Relaxed structures: Fm-3m HfC(100) on I23 Bi12SiO20(100)

9 cells of HfC(100) on 1 of Bi12SiO20(100), with [01-1] along [001]; the film is strained by +2.5% and +2.5% in the plane and −0.7% along its normal. The learned potential PET-MAD placed the film on the substrate, for up to three pairs of terminations. DFT then relaxed up to 6 Å on each side of the interface, with the rest of the substrate held and the rest of the film rigid, and the same atoms of each slab alone.

The interface (48 Bi, 45 C, 45 Hf, 80 O and 4 Si atoms), relaxed in r2SCAN+rVV10:
222
Lattice="10.0701 0 0 0 10.0701 0 0 0 44.8" pbc="T T F"
O 3.43 5.036 7.275
O 6.629 5.035 7.267
Bi 5.091 3.385 7.715
Bi 4.966 6.693 7.716
Bi 3.247 0.26 7.772
Bi 6.817 9.823 7.767
O 2.206 2.104 8.092
O 7.863 7.978 8.078
O 9.871 3.733 8.216
O 0.202 6.356 8.199
O 4.95 1.27 8.438
O 5.116 8.808 8.429
Bi 8.121 4.931 8.777
Bi 1.935 5.154 8.783
O 6.984 3.032 8.912
O 3.082 7.051 8.91
Bi 0.284 1.905 9.024
Bi 9.781 8.179 9.017
O 7.598 0.174 9.637
O 2.467 9.903 9.64
O 4.301 3.952 9.746
O 5.77 6.122 9.742
Bi 6.812 1.932 10.743
Bi 3.257 8.147 10.744
O 1.314 2.554 10.791
Si 5.035 5.039 10.759
O 8.752 7.517 10.782
Bi 3.248 1.754 11.047
O 8.755 2.581 11.043
O 1.312 7.495 11.038
Bi 6.82 8.319 11.048
O 6.081 4.226 11.711
O 3.986 5.856 11.704
O 2.44 0.165 12.272
O 7.633 9.905 12.273
Bi 1.828 4.889 12.649
Bi 8.242 5.181 12.649
Bi 9.924 1.759 12.718
Bi 0.146 8.312 12.718
O 3.048 3.048 12.877
O 7.022 7.022 12.877
O 5.168 1.341 13.366
O 0.133 3.695 13.449
O 9.937 6.376 13.449
O 4.902 8.729 13.366
O 8.083 1.987 13.938
O 1.987 8.083 13.938
Bi 4.889 3.276 14.097
Bi 5.181 6.794 14.097
Bi 6.863 0.146 14.166
Bi 3.207 9.924 14.166
O 7.511 4.902 14.584
O 2.559 5.168 14.584
O 0.953 0.953 14.972
O 9.117 9.117 14.972
O 3.695 2.476 15.792
Bi 8.312 3.207 15.779
Bi 1.759 6.863 15.779
O 6.376 7.594 15.792
Si 0 0 15.925
O 6.376 2.476 16.058
Bi 1.759 3.207 16.071
Bi 8.311 6.863 16.071
O 3.695 7.594 16.058
O 9.117 0.953 16.878
O 0.953 9.117 16.878
O 2.559 4.902 17.265
O 7.511 5.168 17.265
Bi 3.207 0.146 17.683
Bi 6.863 9.924 17.683
Bi 5.181 3.276 17.753
Bi 4.889 6.794 17.753
O 1.987 1.987 17.912
O 8.083 8.083 17.912
O 9.937 3.695 18.401
O 0.133 6.376 18.401
O 4.902 1.341 18.484
O 5.168 8.729 18.484
O 7.022 3.048 18.973
O 3.048 7.022 18.973
Bi 0.146 1.759 19.132
Bi 9.924 8.311 19.132
Bi 8.242 4.889 19.201
Bi 1.828 5.181 19.201
O 7.594 0.133 19.619
O 2.476 9.937 19.619
O 4.082 4.082 20.007
O 5.988 5.988 20.007
Bi 6.794 1.828 20.814
O 1.341 2.559 20.827
O 8.729 7.511 20.827
Bi 3.276 8.242 20.814
Si 5.035 5.035 20.96
Bi 3.276 1.828 21.106
O 8.729 2.559 21.093
O 1.341 7.511 21.093
Bi 6.794 8.242 21.106
O 5.996 4.106 21.933
O 4.098 5.959 21.962
O 2.582 0.081 22.241
O 7.479 9.977 22.247
Bi 9.874 1.745 22.686
Bi 0.178 8.275 22.691
Bi 1.911 4.88 22.817
Bi 8.119 5.129 22.808
O 3.047 3.031 23.027
O 7.006 6.999 23.014
O 5.085 1.383 23.393
O 4.965 8.666 23.367
O 0.172 3.665 23.461
O 9.887 6.351 23.45
O 8.005 2.081 23.842
O 2.061 7.937 23.833
Bi 3.246 9.811 24.249
Bi 6.789 0.218 24.252
Bi 5.226 6.861 24.303
Bi 4.792 3.152 24.392
O 1.143 0.605 24.654
O 8.876 9.392 24.658
O 2.655 4.934 24.885
O 7.355 5.074 24.864
Si 10.043 10.04 25.561
Bi 1.649 2.988 25.849
Bi 8.342 3.197 25.773
Bi 1.676 6.83 25.766
Bi 8.351 7.03 25.839
O 3.557 2.116 26.006
O 6.45 7.893 26.003
O 6.617 2.094 26.19
O 3.385 7.942 26.203
O 9.614 1.299 26.408
O 0.397 8.715 26.416
C 1.629 3.345 28.233
C 8.367 6.666 28.233
Hf 3.369 1.633 28.305
Hf 6.636 1.644 28.265
Hf 3.359 8.369 28.264
Hf 6.625 8.376 28.291
C 4.998 10.042 28.348
C 1.704 0.056 28.441
C 4.997 3.398 28.447
C 8.344 3.352 28.39
C 4.997 6.612 28.447
C 1.648 6.657 28.39
Hf 10.023 8.405 28.45
C 8.292 9.958 28.436
Hf 10.04 1.602 28.45
Hf 3.38 5.011 28.505
Hf 6.614 5 28.505
Hf 10.032 5.006 28.515
C 3.331 1.665 30.647
C 10.032 5.005 30.645
C 6.664 8.347 30.646
Hf 4.998 10.04 30.65
C 6.668 1.645 30.674
C 10.031 1.66 30.686
Hf 1.662 3.307 30.713
Hf 4.993 3.276 30.68
Hf 8.335 3.29 30.674
C 3.296 4.992 30.67
C 6.697 5.018 30.669
Hf 1.659 6.72 30.674
Hf 5.001 6.736 30.679
Hf 8.331 6.706 30.712
C 3.326 8.365 30.677
C 10.032 8.351 30.686
Hf 1.674 10.045 30.662
Hf 8.319 10.034 30.661
Hf 3.319 1.649 32.97
Hf 6.675 1.649 32.97
Hf 10.032 1.649 32.97
C 1.64 3.327 32.97
C 4.997 3.327 32.97
C 8.354 3.327 32.97
Hf 3.319 5.006 32.97
Hf 6.675 5.006 32.97
Hf 10.032 5.006 32.97
C 1.64 6.684 32.97
C 4.997 6.684 32.97
C 8.354 6.684 32.97
Hf 3.319 8.362 32.97
Hf 6.675 8.362 32.97
Hf 10.032 8.362 32.97
C 1.64 10.041 32.97
C 4.997 10.041 32.97
C 8.354 10.041 32.97
Hf 1.642 3.329 35.237
Hf 4.998 3.329 35.237
Hf 8.355 3.329 35.237
Hf 1.642 6.685 35.237
Hf 4.998 6.685 35.237
Hf 8.355 6.685 35.237
Hf 1.642 10.042 35.237
Hf 4.998 10.042 35.237
Hf 8.355 10.042 35.237
C 3.316 1.647 35.282
C 6.673 1.647 35.282
C 10.03 1.647 35.282
C 3.316 5.003 35.282
C 6.673 5.003 35.282
C 10.03 5.003 35.282
C 3.316 8.36 35.282
C 6.673 8.36 35.282
C 10.03 8.36 35.282
Hf 3.318 1.649 37.472
Hf 6.675 1.649 37.472
Hf 10.032 1.649 37.472
C 1.639 3.324 37.545
C 4.995 3.324 37.545
C 8.352 3.324 37.545
Hf 3.318 5.006 37.472
Hf 6.675 5.006 37.472
Hf 10.032 5.006 37.472
C 1.639 6.68 37.545
C 4.995 6.68 37.545
C 8.352 6.68 37.545
Hf 3.318 8.362 37.472
Hf 6.675 8.362 37.472
Hf 10.032 8.362 37.472
C 1.639 10.037 37.545
C 4.995 10.037 37.545
C 8.352 10.037 37.545

The strained slab of Fm-3m HfC(100) alone (45 C and 45 Hf atoms), relaxed in r2SCAN+rVV10:
90
Lattice="10.0701 0 0 0 10.0701 0 0 0 22.4" pbc="T T F"
C 2.77 0.062 6.627
C 6.127 0.062 6.627
C 9.484 0.062 6.627
C 2.77 3.419 6.627
C 6.127 3.419 6.627
C 9.484 3.419 6.627
C 2.77 6.776 6.627
C 6.127 6.776 6.627
C 9.484 6.776 6.627
Hf 1.093 1.743 6.692
Hf 4.45 1.743 6.692
Hf 7.807 1.743 6.692
Hf 1.093 5.1 6.692
Hf 4.45 5.1 6.692
Hf 7.807 5.1 6.692
Hf 1.093 8.456 6.692
Hf 4.45 8.456 6.692
Hf 7.807 8.456 6.692
Hf 2.772 0.064 8.913
Hf 6.128 0.064 8.913
Hf 9.485 0.064 8.913
C 1.093 1.742 8.894
C 4.45 1.742 8.894
C 7.806 1.742 8.894
Hf 2.772 3.421 8.913
Hf 6.128 3.421 8.913
Hf 9.485 3.421 8.913
C 1.093 5.099 8.894
C 4.45 5.099 8.894
C 7.806 5.099 8.894
Hf 2.772 6.778 8.913
Hf 6.128 6.778 8.913
Hf 9.485 6.778 8.913
C 1.093 8.456 8.894
C 4.45 8.456 8.894
C 7.806 8.456 8.894
C 2.772 0.064 11.2
C 6.128 0.064 11.2
C 9.485 0.064 11.2
Hf 1.093 1.743 11.2
Hf 4.45 1.743 11.2
Hf 7.807 1.743 11.2
C 2.772 3.421 11.2
C 6.128 3.421 11.2
C 9.485 3.421 11.2
Hf 1.093 5.099 11.2
Hf 4.45 5.099 11.2
Hf 7.807 5.099 11.2
C 2.772 6.778 11.2
C 6.128 6.778 11.2
C 9.485 6.778 11.2
Hf 1.093 8.456 11.2
Hf 4.45 8.456 11.2
Hf 7.807 8.456 11.2
Hf 2.773 0.066 13.467
Hf 6.129 0.066 13.467
Hf 9.486 0.066 13.467
C 1.09 1.74 13.513
C 4.447 1.74 13.513
C 7.804 1.74 13.513
Hf 2.773 3.422 13.467
Hf 6.129 3.422 13.467
Hf 9.486 3.422 13.467
C 1.09 5.097 13.513
C 4.447 5.097 13.513
C 7.804 5.097 13.513
Hf 2.773 6.779 13.467
Hf 6.129 6.779 13.467
Hf 9.486 6.779 13.467
C 1.09 8.454 13.513
C 4.447 8.454 13.513
C 7.804 8.454 13.513
Hf 1.093 1.743 15.702
Hf 4.45 1.743 15.702
Hf 7.806 1.743 15.702
Hf 1.093 5.099 15.702
Hf 4.45 5.099 15.702
Hf 7.806 5.099 15.702
Hf 1.093 8.456 15.702
Hf 4.45 8.456 15.702
Hf 7.806 8.456 15.702
C 2.77 0.061 15.775
C 6.127 0.061 15.775
C 9.483 0.061 15.775
C 2.77 3.417 15.775
C 6.127 3.417 15.775
C 9.483 3.417 15.775
C 2.77 6.774 15.775
C 6.127 6.774 15.775
C 9.483 6.774 15.775

The interface (48 Bi, 45 C, 45 Hf, 80 O and 4 Si atoms), relaxed in r2SCAN+rVV10:
222
Lattice="10.0701 0 0 0 10.0701 0 0 0 44.8" pbc="T T F"
O 1.05 0.925 6.965
O 9.021 9.145 6.97
O 3.871 2.192 7.741
Bi 1.942 2.804 7.668
Bi 8.13 7.266 7.673
O 6.205 7.884 7.744
Si 0.003 10.068 7.785
Bi 8.55 3.182 8.058
Bi 1.527 6.895 8.06
O 6.724 2.287 8.233
O 3.35 7.792 8.233
O 9.204 1.03 8.755
O 0.873 9.037 8.76
O 2.469 4.995 8.876
O 7.609 5.076 8.878
Bi 5.146 3.193 9.322
Bi 4.928 6.878 9.32
Bi 3.289 0.095 9.385
Bi 6.779 9.98 9.383
O 1.922 2.064 9.675
O 8.147 8.005 9.679
O 9.557 3.497 9.99
O 0.516 6.58 9.993
O 4.959 1.317 10.26
O 5.113 8.755 10.259
Bi 0.151 1.693 10.927
O 6.861 3.217 10.91
Bi 8.045 4.952 10.95
Bi 2.028 5.126 10.947
O 3.216 6.858 10.904
Bi 9.917 8.382 10.926
O 7.594 0.161 11.343
O 2.476 9.911 11.345
O 4.025 4.117 11.782
O 6.045 5.954 11.785
Bi 6.794 1.828 12.576
O 1.341 2.559 12.589
O 8.729 7.511 12.589
Bi 3.276 8.242 12.576
Si 5.035 5.035 12.722
Bi 3.276 1.828 12.868
O 8.729 2.559 12.855
O 1.341 7.511 12.855
Bi 6.794 8.242 12.868
O 5.988 4.082 13.675
O 4.082 5.988 13.675
O 2.476 0.133 14.062
O 7.594 9.937 14.062
Bi 9.924 1.759 14.55
Bi 1.828 4.889 14.481
Bi 8.242 5.181 14.481
Bi 0.146 8.312 14.55
O 3.048 3.048 14.709
O 7.022 7.022 14.709
O 5.168 1.341 15.198
O 4.902 8.729 15.198
O 0.133 3.695 15.281
O 9.937 6.376 15.281
O 8.083 1.987 15.77
O 1.987 8.083 15.77
Bi 4.889 3.276 15.929
Bi 5.181 6.794 15.929
Bi 6.863 0.146 15.998
Bi 3.207 9.924 15.998
O 7.511 4.902 16.416
O 2.559 5.168 16.416
O 0.953 0.953 16.804
O 9.117 9.117 16.804
O 3.695 2.476 17.624
Bi 8.312 3.207 17.611
Bi 1.759 6.863 17.611
O 6.376 7.594 17.624
Si 0 0 17.757
O 6.376 2.476 17.89
Bi 1.759 3.207 17.903
Bi 8.311 6.863 17.903
O 3.695 7.594 17.89
O 9.117 0.953 18.71
O 0.953 9.117 18.71
O 2.559 4.902 19.098
O 7.511 5.168 19.098
Bi 3.207 0.146 19.516
Bi 6.863 9.924 19.516
Bi 5.181 3.276 19.585
Bi 4.889 6.794 19.585
O 1.987 1.987 19.744
O 8.083 8.083 19.744
O 9.937 3.695 20.233
O 0.133 6.376 20.233
O 4.902 1.341 20.316
O 5.168 8.729 20.316
O 7.022 3.048 20.805
O 3.048 7.022 20.805
Bi 0.146 1.759 20.964
Bi 8.242 4.889 21.034
Bi 1.828 5.181 21.034
Bi 9.924 8.311 20.964
O 7.569 0.163 21.455
O 2.536 9.899 21.453
O 4.128 4.126 21.699
O 5.862 6.167 21.894
Bi 6.702 1.883 22.632
Bi 3.4 8.264 22.631
Si 5.024 5.043 22.736
O 8.778 7.563 22.651
Bi 3.264 1.855 22.903
O 1.148 2.099 22.921
O 8.616 2.675 23.01
O 1.418 7.79 23.078
Bi 6.994 8.501 23.119
O 6.068 4.13 23.594
O 3.909 5.782 23.746
O 3.559 0.063 24.066
O 7.703 0.277 24.077
Bi 9.681 1.761 24.608
Bi 8.688 5.169 24.59
Bi 0.062 8.256 24.733
O 3.219 2.938 24.771
O 7.678 7.667 25.097
O 0.235 6.29 25.237
O 10.01 3.679 25.292
Bi 2.632 4.847 25.261
Bi 2.797 0.188 26.175
Bi 5.957 3.307 26.178
Bi 5.872 6.765 26.186
Bi 6.423 10.068 26.279
O 7.501 5.106 26.439
O 7.728 1.766 26.504
O 4.416 4.971 26.538
O 1.377 8.542 26.493
O 4.743 1.403 26.609
O 4.306 8.716 26.567
C 6.13 6.826 28.533
Hf 1.062 8.413 28.535
Hf 7.931 1.73 28.619
C 6.101 3.413 28.592
Hf 7.887 5.112 28.589
C 6.225 0.011 28.694
C 9.498 0.049 28.685
C 2.763 0.108 28.704
Hf 4.43 1.748 28.71
C 2.728 3.401 28.703
C 9.527 3.427 28.718
Hf 4.33 5.083 28.679
C 2.747 6.713 28.717
C 9.483 6.766 28.697
Hf 4.405 8.443 28.651
Hf 1.103 1.772 28.814
Hf 1.08 5.076 28.782
Hf 7.868 8.449 28.811
Hf 6.146 3.425 30.927
C 7.784 5.093 30.943
Hf 2.776 0.026 30.966
Hf 6.135 0.081 30.96
Hf 9.515 0.054 30.988
C 1.094 1.729 30.971
C 4.476 1.735 30.969
C 7.811 1.75 30.975
Hf 2.789 3.42 31.007
Hf 9.456 3.418 30.985
C 1.091 5.098 30.971
C 4.471 5.091 30.962
Hf 6.117 6.747 30.974
Hf 2.764 6.797 30.968
Hf 9.501 6.771 30.982
C 4.448 8.448 30.965
C 7.816 8.439 30.951
C 1.106 8.45 30.989
C 2.777 0.058 33.267
C 6.134 0.058 33.267
C 9.491 0.058 33.267
Hf 1.099 1.737 33.267
Hf 4.455 1.737 33.267
Hf 7.812 1.737 33.267
C 2.777 3.415 33.267
C 6.134 3.415 33.267
C 9.491 3.415 33.267
Hf 1.099 5.093 33.267
Hf 4.455 5.093 33.267
Hf 7.812 5.093 33.267
C 2.777 6.772 33.267
C 6.134 6.772 33.267
C 9.491 6.772 33.267
Hf 1.099 8.45 33.267
Hf 4.455 8.45 33.267
Hf 7.812 8.45 33.267
Hf 2.778 0.059 35.534
Hf 6.135 0.059 35.534
Hf 9.492 0.059 35.534
Hf 2.778 3.416 35.534
Hf 6.135 3.416 35.534
Hf 9.492 3.416 35.534
Hf 2.778 6.773 35.534
Hf 6.135 6.773 35.534
Hf 9.492 6.773 35.534
C 1.096 1.734 35.58
C 4.453 1.734 35.58
C 7.809 1.734 35.58
C 1.096 5.091 35.58
C 4.453 5.091 35.58
C 7.809 5.091 35.58
C 1.096 8.447 35.58
C 4.453 8.447 35.58
C 7.809 8.447 35.58
C 2.775 0.055 37.842
C 6.132 0.055 37.842
C 9.489 0.055 37.842
Hf 1.099 1.737 37.769
Hf 4.455 1.737 37.769
Hf 7.812 1.737 37.769
C 2.775 3.411 37.842
C 6.132 3.411 37.842
C 9.489 3.411 37.842
Hf 1.099 5.093 37.769
Hf 4.455 5.093 37.769
Hf 7.812 5.093 37.769
C 2.775 6.768 37.842
C 6.132 6.768 37.842
C 9.489 6.768 37.842
Hf 1.099 8.45 37.769
Hf 4.455 8.45 37.769
Hf 7.812 8.45 37.769
